Relaxed structures from a DFT study of Sn on N's site at the I2 stacking fault on (0001) in AlN (P63mc)

They can include metastable forms and reference structures, such as a clean host or a free molecule. Learned potentials proposed many of the starting structures, and made any amorphous part.

A guest at one site (Al120N119Sn, charge -1), relaxed in r2SCAN:
240
Lattice="9.3213 -5.3817 0 0 10.7633 0 -1.5536 -0.8969 24.9637" pbc="T T T"
Sn -0.001 0.001 1.798
N 6.213 0.001 1.845
N 3.106 5.382 1.845
N 4.707 -2.718 1.871
N 7.724 -2.541 1.868
N 3.256 -0.037 1.868
N 7.659 2.58 1.868
N 4.612 2.664 1.871
N 1.595 2.84 1.868
N 6.063 5.345 1.868
N -0.001 5.438 1.871
N 1.66 7.962 1.868
Al 6.273 -3.622 2.462
Al 4.751 -0.936 2.467
Al 7.755 -0.797 2.467
Al 6.133 1.735 2.467
Al 3.046 1.76 2.462
Al 4.568 4.446 2.467
Al 1.564 4.585 2.467
Al 3.186 7.117 2.467
Al -0.001 7.246 2.462
Al 1.882 -1.087 2.615
Al -0.001 2.176 2.615
Al 7.437 4.295 2.615
N 6.228 -3.595 4.38
N 4.688 -0.909 4.379
N 7.764 -0.865 4.379
N 3.091 1.786 4.38
N 6.188 1.776 4.379
N 1.555 4.517 4.379
N 4.631 4.473 4.379
N -0.001 7.193 4.38
N 3.131 7.158 4.379
N 1.659 -0.958 4.492
N -0.001 1.918 4.492
N 7.66 4.424 4.492
Al -0.001 0.001 4.776
Al 4.672 -2.697 4.966
Al 7.741 -2.653 5.01
Al 3.151 0.004 5.01
Al 6.213 0.001 4.982
Al 1.578 2.729 5.01
Al 4.647 2.685 4.966
Al 7.747 2.651 5.01
Al -0.001 5.397 4.966
Al 3.106 5.382 4.982
Al 6.168 5.386 5.01
Al 1.572 8.033 5.01
N -0.001 0.001 6.789
N 4.657 -2.688 6.869
N 7.745 -2.676 6.897
N 3.129 0.013 6.897
N 6.213 0.001 6.878
N 1.575 2.706 6.897
N 4.663 2.693 6.869
N 7.765 2.665 6.897
N -0.001 5.379 6.869
N 3.106 5.382 6.878
N 6.19 5.394 6.897
N 1.554 8.047 6.897
Al 1.542 -0.89 7.404
Al -0.001 1.783 7.404
Al 7.777 4.491 7.404
Al 6.204 -3.582 7.471
Al 4.666 -0.9 7.467
Al 7.767 -0.889 7.467
Al 3.115 1.8 7.471
Al 6.207 1.791 7.467
Al 1.552 4.493 7.467
Al 4.654 4.482 7.467
Al -0.001 7.166 7.471
Al 3.112 7.173 7.467
N 1.55 -0.895 9.323
N -0.001 1.792 9.323
N 7.769 4.487 9.323
N 6.21 -3.586 9.361
N 4.664 -0.901 9.359
N 7.768 -0.891 9.359
N 3.109 1.796 9.361
N 6.208 1.793 9.359
N 1.551 4.491 9.359
N 4.656 4.481 9.359
N -0.001 7.173 9.361
N 3.111 7.175 9.359
Al 4.661 -2.691 9.945
Al 7.773 -2.693 9.923
Al -0.001 0.001 9.91
Al 3.101 -0.003 9.923
Al 6.213 0.001 9.942
Al 1.547 2.689 9.923
Al 4.658 2.691 9.945
Al 7.766 2.698 9.924
Al -0.001 5.385 9.945
Al 3.106 5.383 9.942
Al 6.218 5.378 9.924
Al 1.553 8.08 9.923
N 4.661 -2.691 11.847
N 7.77 -2.691 11.834
N -0.001 0.001 11.826
N 3.104 -0.001 11.834
N 6.214 0 11.845
N 1.55 2.691 11.834
N 4.659 2.691 11.848
N 7.765 2.695 11.836
N -0.002 5.384 11.847
N 3.106 5.383 11.845
N 6.215 5.38 11.836
N 1.553 8.076 11.834
Al 7.769 -4.486 12.432
Al 3.105 -1.792 12.437
Al 6.217 -1.795 12.438
Al 1.55 0.896 12.431
Al 4.657 0.895 12.438
Al 7.766 0.902 12.44
Al -0.001 3.588 12.437
Al 3.103 3.588 12.438
Al 6.214 3.589 12.44
Al 1.552 6.283 12.438
Al 4.663 6.277 12.44
Al -0.001 8.973 12.432
N 7.768 -4.485 14.339
N 3.105 -1.792 14.34
N 6.215 -1.795 14.341
N 1.551 0.897 14.338
N 4.659 0.897 14.341
N 7.766 0.9 14.344
N -0.001 3.588 14.34
N 3.105 3.589 14.341
N 6.214 3.589 14.344
N 1.552 6.282 14.341
N 4.662 6.278 14.344
N -0.002 8.972 14.339
Al 6.216 -3.588 14.944
Al 1.552 -0.897 14.943
Al 4.66 -0.897 14.941
Al 7.767 -0.896 14.94
Al -0.002 1.795 14.943
Al 3.105 1.794 14.939
Al 6.211 1.795 14.945
Al 1.552 4.487 14.941
Al 4.659 4.484 14.945
Al 7.767 4.486 14.946
Al 0 7.179 14.944
Al 3.106 7.177 14.94
N 6.215 -3.586 16.834
N 1.553 -0.898 16.833
N 4.66 -0.897 16.827
N 7.767 -0.897 16.825
N -0.002 1.796 16.833
N 3.106 1.795 16.824
N 6.211 1.795 16.835
N 1.552 4.486 16.827
N 4.659 4.483 16.835
N 7.767 4.486 16.838
N 0.001 7.178 16.834
N 3.105 7.177 16.825
Al 7.767 -4.483 17.431
Al 3.11 -1.796 17.424
Al 6.214 -1.788 17.424
Al 1.556 0.9 17.418
Al 4.655 0.895 17.424
Al 7.767 0.894 17.418
Al -0.001 3.593 17.424
Al 3.101 3.585 17.424
Al 6.212 3.588 17.431
Al 1.557 6.278 17.424
Al 4.656 6.281 17.418
Al 0 8.97 17.431
N 7.767 -4.481 19.324
N 3.114 -1.798 19.309
N 6.213 -1.784 19.309
N 1.559 0.902 19.299
N 4.651 0.893 19.309
N 7.767 0.89 19.299
N -0.001 3.598 19.309
N 3.098 3.583 19.309
N 6.211 3.587 19.324
N 1.561 6.275 19.309
N 4.653 6.283 19.299
N 0.001 8.969 19.324
Al 6.197 -3.576 19.896
Al 1.57 -0.887 19.896
Al 4.66 -0.896 19.924
Al 7.767 -0.896 19.923
Al 0.015 1.805 19.896
Al 3.106 1.795 19.923
Al 6.212 1.775 19.896
Al 1.552 4.485 19.924
Al 4.642 4.494 19.896
Al 7.767 4.486 19.917
Al 0 7.157 19.896
Al 3.106 7.176 19.923
N 6.184 -3.567 21.769
N 1.584 -0.881 21.769
N 4.66 -0.896 21.812
N 7.767 -0.897 21.813
N 0.028 1.814 21.769
N 3.106 1.795 21.813
N 6.211 1.759 21.769
N 1.552 4.486 21.812
N 4.628 4.501 21.769
N 7.767 4.486 21.825
N 0.001 7.141 21.769
N 3.105 7.177 21.813
Al 7.767 -4.415 22.312
Al 6.153 3.554 22.311
Al 0.059 8.936 22.312
Al 3.111 -1.794 22.424
Al 6.212 -1.788 22.424
Al 1.55 0.896 22.422
Al 4.656 0.894 22.424
Al 7.767 0.9 22.422
Al 0 3.594 22.424
Al 3.101 3.587 22.424
Al 1.556 6.276 22.424
Al 4.662 6.278 22.422
N 7.767 -4.387 24.149
N 6.129 3.54 24.149
N 0.083 8.922 24.149
N 3.117 -1.804 24.313
N 6.217 -1.778 24.313
N 1.531 0.885 24.325
N 4.645 0.894 24.313
N 7.767 0.922 24.325
N -0.005 3.604 24.313
N 3.095 3.578 24.313
N 1.567 6.275 24.313
N 4.681 6.267 24.325
Al 7.767 4.486 24.409
Al 6.24 -3.585 24.927
Al 1.541 -0.921 24.927
Al 4.66 -0.896 24.917
Al 7.767 -0.875 24.929
Al -0.028 1.797 24.927
Al 3.088 1.784 24.929
Al 6.198 1.817 24.927
Al 1.552 4.486 24.917
Al 4.671 4.461 24.927
Al 0.014 7.199 24.927
Al 3.124 7.166 24.929

A guest at one site (Al120N119Sn, charge -1), relaxed in r2SCAN:
240
Lattice="9.3213 -5.3817 0 0 10.7633 0 -1.5536 -0.8969 24.9637" pbc="T T T"
Al 3.105 -0.382 0.124
Al 1.222 2.88 0.124
Al 4.989 2.88 0.124
N 4.662 -2.723 1.888
N 7.737 -2.679 1.888
N 0.013 0.007 1.889
N 6.198 0.007 1.889
N 7.794 2.702 1.888
N -0.027 5.398 1.888
N 3.105 5.363 1.889
N 6.238 5.398 1.888
N 1.549 8.04 1.888
N 3.105 -0.125 2.001
N 1.445 2.751 2.001
N 4.766 2.751 2.001
Al 3.105 1.792 2.285
Al 6.212 -3.589 2.491
Al 1.526 -0.935 2.519
Al 4.684 -0.935 2.519
Al 7.754 -0.891 2.476
Al -0.047 1.789 2.519
Al 6.257 1.789 2.519
Al 1.532 4.523 2.519
Al 4.678 4.524 2.519
Al 7.778 4.49 2.476
Al -0.002 7.174 2.491
Al 3.105 7.16 2.476
N 3.105 1.792 4.299
N 6.212 -3.589 4.388
N 1.529 -0.913 4.406
N 4.681 -0.913 4.406
N 7.769 -0.9 4.379
N -0.025 1.78 4.406
N 6.236 1.78 4.406
N 1.55 4.509 4.406
N 4.66 4.509 4.406
N 7.763 4.482 4.379
N -0.002 7.174 4.388
N 3.105 7.177 4.379
Al 3.105 0.01 4.913
Al 1.562 2.683 4.913
Al 4.648 2.683 4.913
Al 4.658 -2.699 4.976
Al 7.76 -2.689 4.976
Al -0.011 -0.007 4.981
Al 6.222 -0.007 4.981
Al 7.772 2.693 4.976
Al -0.008 5.383 4.976
Al 3.105 5.391 4.981
Al 6.218 5.383 4.976
Al 1.552 8.064 4.976
N 3.105 0.001 6.832
N 1.554 2.688 6.832
N 4.656 2.688 6.832
N 4.657 -2.697 6.868
N 7.762 -2.689 6.868
N -0.005 -0.003 6.87
N 6.215 -0.003 6.87
N 7.77 2.693 6.868
N -0.007 5.381 6.868
N 3.105 5.384 6.87
N 6.218 5.382 6.868
N 1.553 8.066 6.868
Al 1.557 -0.895 7.433
Al 4.652 -0.896 7.432
Al 0.004 1.796 7.433
Al 3.105 1.792 7.421
Al 6.207 1.796 7.432
Al 1.551 4.476 7.432
Al 4.659 4.477 7.432
Al 6.212 -3.589 7.451
Al 7.764 -0.898 7.453
Al 7.767 4.484 7.454
Al -0.002 7.174 7.451
Al 3.105 7.172 7.453
N 6.212 -3.589 9.341
N 1.554 -0.897 9.331
N 4.655 -0.897 9.33
N 7.765 -0.898 9.342
N 0 1.794 9.331
N 3.105 1.792 9.323
N 6.21 1.795 9.33
N 1.551 4.48 9.33
N 4.66 4.481 9.33
N 7.767 4.484 9.343
N -0.002 7.174 9.341
N 3.105 7.173 9.342
Al 4.658 -2.69 9.922
Al 7.768 -2.693 9.922
Al 0.001 0 9.92
Al 3.105 0.001 9.918
Al 6.209 0.001 9.916
Al 1.554 2.688 9.918
Al 4.657 2.688 9.916
Al 7.764 2.689 9.922
Al 0 5.378 9.922
Al 3.105 5.376 9.916
Al 6.211 5.379 9.922
Al 1.552 8.073 9.922
N 4.658 -2.69 11.825
N 7.767 -2.693 11.825
N -0.001 -0.001 11.827
N 3.105 0 11.826
N 6.211 0 11.822
N 1.553 2.688 11.826
N 4.657 2.689 11.821
N 7.766 2.689 11.825
N -0.001 5.378 11.825
N 3.105 5.378 11.822
N 6.212 5.38 11.825
N 1.551 8.073 11.825
Al 7.766 -4.486 12.429
Al 3.104 -1.794 12.429
Al 6.213 -1.795 12.424
Al 1.552 0.896 12.432
Al 4.659 0.897 12.428
Al 7.766 0.894 12.425
Al -0.002 3.585 12.429
Al 3.106 3.586 12.428
Al 6.211 3.585 12.424
Al 1.552 6.278 12.424
Al 4.658 6.278 12.425
Al -0.002 8.968 12.429
N 7.765 -4.485 14.331
N 3.104 -1.796 14.331
N 6.213 -1.795 14.321
N 1.552 0.895 14.336
N 4.659 0.897 14.33
N 7.766 0.895 14.324
N -0.003 3.585 14.331
N 3.107 3.586 14.33
N 6.211 3.586 14.321
N 1.552 6.278 14.321
N 4.658 6.277 14.324
N -0.001 8.967 14.331
Al 6.208 -3.586 14.933
Al 1.551 -0.899 14.94
Al 4.662 -0.9 14.928
Al 7.761 -0.897 14.933
Al -0.003 1.793 14.94
Al 3.106 1.793 14.94
Al 6.217 1.795 14.933
Al 1.552 4.487 14.928
Al 4.663 4.486 14.933
Al 7.762 4.481 14.928
Al -0.002 7.169 14.933
Al 3.105 7.169 14.933
N 6.204 -3.584 16.817
N 1.551 -0.901 16.833
N 4.666 -0.902 16.808
N 7.758 -0.894 16.817
N -0.004 1.794 16.833
N 3.108 1.794 16.833
N 6.22 1.797 16.817
N 1.552 4.491 16.808
N 4.667 4.488 16.817
N 7.759 4.479 16.808
N -0.002 7.164 16.817
N 3.105 7.165 16.817
Al 7.748 -4.495 17.404
Al 3.121 -1.806 17.404
Al 6.212 -1.795 17.432
Al 1.552 0.895 17.426
Al 4.676 0.887 17.404
Al 7.766 0.895 17.433
Al -0.003 3.606 17.404
Al 3.107 3.606 17.404
Al 6.212 3.586 17.432
Al 1.552 6.277 17.432
Al 4.659 6.277 17.433
Al -0.018 8.957 17.404
N 7.734 -4.502 19.277
N 3.134 -1.815 19.277
N 6.213 -1.796 19.322
N 1.552 0.895 19.333
N 4.69 0.88 19.277
N 7.766 0.895 19.321
N -0.004 3.621 19.277
N 3.108 3.621 19.277
N 6.212 3.586 19.322
N 1.552 6.278 19.322
N 4.659 6.277 19.321
N -0.031 8.948 19.277
Al 1.552 -0.968 19.82
Al -0.062 1.827 19.82
Al 3.165 1.827 19.82
Al 6.207 -3.588 19.933
Al 4.657 -0.897 19.93
Al 7.762 -0.895 19.933
Al 6.217 1.794 19.933
Al 1.552 4.481 19.93
Al 4.662 4.487 19.933
Al 7.768 4.484 19.93
Al -0.003 7.169 19.933
Al 3.107 7.169 19.933
N 1.552 -0.996 21.658
N -0.086 1.841 21.658
N 3.189 1.841 21.658
N 6.201 -3.578 21.821
N 4.638 -0.886 21.833
N 7.751 -0.894 21.821
N 6.223 1.803 21.821
N 1.552 4.459 21.833
N 4.674 4.487 21.821
N 7.787 4.495 21.833
N 0.002 7.159 21.821
N 3.101 7.159 21.821
Al 1.552 0.895 21.918
Al 7.777 -4.462 22.436
Al 3.078 -1.798 22.436
Al 6.194 -1.785 22.438
Al 4.647 0.92 22.436
Al 7.766 0.895 22.426
Al -0.017 3.564 22.436
Al 3.12 3.564 22.436
Al 6.23 3.597 22.438
Al 1.552 6.256 22.438
Al 4.659 6.277 22.426
Al 0.025 8.966 22.436
N 7.616 -4.449 24.341
N 3.148 -1.944 24.341
N 6.164 -1.768 24.344
Sn 1.552 0.895 24.27
N 4.809 0.933 24.341
N 7.766 0.895 24.318
N 6.26 3.614 24.344
N -0.109 3.697 24.341
N 3.213 3.698 24.341
N 1.552 6.222 24.344
N 4.659 6.277 24.318
N -0.045 8.819 24.341
Al 6.121 -3.549 24.94
Al -1.495 -0.864 24.935
Al 4.599 -0.864 24.935
Al 7.686 -0.839 24.94
Al 6.304 1.832 24.94
Al 1.552 4.414 24.935
Al 4.739 4.542 24.94
Al -0.013 7.075 24.94
Al 3.116 7.075 24.94
